Relaxed surfaces of RuZn8Ge15Be8N32 (P-4)

Miller indices refer to the conventional cell with roughly a = 8.8 Å, c = 8.7 Å. A slab's termination, or an adsorbate's site, needn't be the most stable one. Unless it was free, the lattice is the bulk crystal's, which may come from another functional.

A (112) slab (24 Be, 45 Ge, 96 N, 3 Ru and 24 Zn atoms), relaxed in r2SCAN with the first 64 atoms held:
192
Lattice="12.3086 0 0 0 15.0687 0 0 0 24.2078" pbc="T T F"
N 4.53 0.7 10.816
N 10.683 0.701 10.814
Ge 1.55 2.508 10.805
Be 4.62 2.503 10.775
Ge 7.69 2.503 10.77
Be 10.764 2.506 10.801
N 1.461 8.245 10.795
N 7.605 8.226 10.819
Be 1.539 10.043 10.773
Ge 4.601 10.014 10.76
Be 7.706 10.021 10.761
Ge 10.772 10.044 10.778
N 1.625 0.633 10.864
N 7.78 0.63 10.864
N 4.694 8.143 10.867
N 10.858 8.172 10.857
N 9.264 3.158 11.55
N 6.208 10.617 11.52
N 6.111 3.015 11.642
N 3.14 3.156 11.563
N 3.036 10.549 11.648
N 9.188 10.549 11.649
N 0.045 10.693 11.551
N 12.266 3.012 11.666
Zn 0 5.015 11.663
Ge 3.09 5.012 11.662
Zn 6.154 5.015 11.663
Ge 9.219 5.014 11.66
Ge 0 12.549 11.663
Ru 6.154 12.549 11.663
Zn 3.089 12.552 11.666
Zn 9.22 12.551 11.667
Ge 1.553 7.519 12.523
Be 10.757 7.517 12.529
Be 1.534 15.06 12.55
Ge 10.772 15.055 12.547
Ge 4.605 0.018 12.564
Be 7.699 0.014 12.561
N 1.638 5.645 12.629
N 4.533 5.725 12.594
N 7.775 5.655 12.644
N 10.671 5.715 12.58
Be 4.615 7.522 12.554
Ge 7.691 7.526 12.556
N 10.857 13.183 12.638
N 1.451 13.256 12.586
N 7.65 13.303 12.637
N 4.659 13.215 12.699
N 0.043 0.637 13.322
N 6.197 0.66 13.327
N 12.255 8.034 13.345
N 3.118 8.176 13.324
N 9.275 8.178 13.324
N 3.015 0.515 13.428
N 9.199 0.502 13.426
Zn 3.077 2.508 13.447
Ge 6.156 2.513 13.433
Zn 9.231 2.495 13.429
Ge 12.307 2.493 13.448
N 6.109 8.037 13.427
Zn 0 10.024 13.441
Ge 3.077 10.035 13.437
Zn 6.154 10.042 13.428
Ge 9.231 10.036 13.439
Ge 1.639 7.681 6.817
Ge 7.779 7.697 6.819
Ge 10.775 14.958 6.768
Ge 4.728 0.053 6.855
N 8.661 5.903 7.538
N 3.763 5.998 7.532
N 9.904 6.031 7.506
N 0.689 13.493 7.537
Be 1.436 15.034 7.501
Be 7.535 0.045 7.592
N 2.515 5.899 7.562
Be 4.483 7.64 7.57
Be 10.631 7.662 7.561
N 5.574 13.378 7.628
N 11.703 13.353 7.591
N 6.848 13.489 7.572
N 0.034 0.821 7.675
Ge 6.201 2.813 7.769
Ge 3.121 10.363 7.798
Ge 9.296 10.37 7.804
N 6.185 0.888 7.899
N 3.109 8.44 7.899
N 9.26 8.451 7.902
N 2.981 0.437 8.006
N 9.155 0.429 7.987
N 6.071 8.001 8.013
N 12.225 8.006 8.001
Ru 0.013 2.541 8.204
Zn 3.121 2.374 8.261
Zn 9.213 2.37 8.257
Zn 6.174 9.948 8.298
Zn 0.02 9.958 8.297
N 1.55 3.288 9.039
N 7.667 3.255 9.02
Ge 10.724 5.016 9.023
N 4.585 10.8 9.045
N 10.742 10.8 9.047
Ge 1.497 12.509 9.048
Be 4.7 12.498 9.037
Ge 7.711 12.49 9.024
N 4.705 3.136 9.063
N 10.807 3.154 9.134
Be 1.666 5.021 9.05
Ge 4.58 4.959 9.052
Be 7.803 4.966 9.084
N 1.638 10.688 9.077
N 7.789 10.676 9.089
Be 10.927 12.511 9.06
N 0.069 5.669 9.656
N 6.222 5.656 9.659
N 3.146 13.196 9.674
N 9.315 13.199 9.679
Zn 6.136 0.184 9.82
Ge 0.008 7.541 9.848
Zn 3.064 7.658 9.81
Zn 9.21 7.676 9.82
Zn 12.301 0.089 9.892
N 3.048 5.594 9.942
N 9.199 5.604 9.935
Ge 6.166 7.517 9.862
N 6.146 13.152 9.941
Ge 3.088 15.054 9.863
Ge 9.242 15.054 9.868
N 12.288 13.134 9.958
N 10.846 3.184 14.238
N 7.767 10.743 14.205
N 4.696 3.197 14.258
Be 1.595 4.914 14.284
Ge 4.604 5 14.318
Ge 10.719 4.967 14.273
Be 10.761 12.521 14.325
Ge 1.509 12.551 14.332
N 1.44 3.194 14.384
N 7.604 3.2 14.386
Be 7.711 4.939 14.356
N 1.613 10.687 14.367
N 4.525 10.73 14.364
N 10.68 10.726 14.363
Be 4.642 12.461 14.411
Ge 7.718 12.536 14.364
N 0.033 5.665 15.124
N 6.178 5.703 15.127
N 3.109 13.23 15.122
N 9.3 13.207 15.141
N 9.187 5.439 15.225
N 3.016 5.482 15.185
Zn 3.114 7.445 15.239
Ru 0.01 7.552 15.245
N 6.108 12.963 15.236
N 12.259 13.042 15.189
Ge 3.095 0.048 15.262
Ge 9.254 0.033 15.265
Zn 9.093 7.418 15.274
Ge 6.165 7.59 15.293
Zn 12.259 15.032 15.313
Zn 6.109 14.975 15.371
N 1.419 8.31 15.843
N 10.821 8.184 15.912
N 1.602 0.571 16.111
N 7.757 0.596 16.075
N 4.544 0.734 16.055
N 10.695 0.706 16.096
N 4.651 8.14 16.104
N 7.618 8.217 16.139
Ge 1.5 2.36 16.235
Ge 7.668 2.395 16.233
Ge 4.573 9.943 16.236
Be 1.511 10.126 16.185
Ge 10.685 10.072 16.202
Be 4.585 2.28 16.602
Be 10.731 2.184 16.742
Zn 6.108 4.624 16.65
Zn 3.069 12.215 16.699
Be 7.662 9.711 16.759
N 0.013 10.661 16.811
N 3.105 3.091 16.899
Ge 9.748 4.723 16.937
Ge 2.575 4.809 16.903
Zn 9.155 12.33 16.931
Ge 11.863 12.433 16.946
N 12.233 2.884 17.027
N 9.244 3.02 16.986
Zn 12.277 4.756 16.956
N 2.972 10.43 17.007
N 6.153 10.539 16.99
Ge 6.644 12.25 16.962
N 6.098 2.872 17.084
N 9.156 10.427 17.087
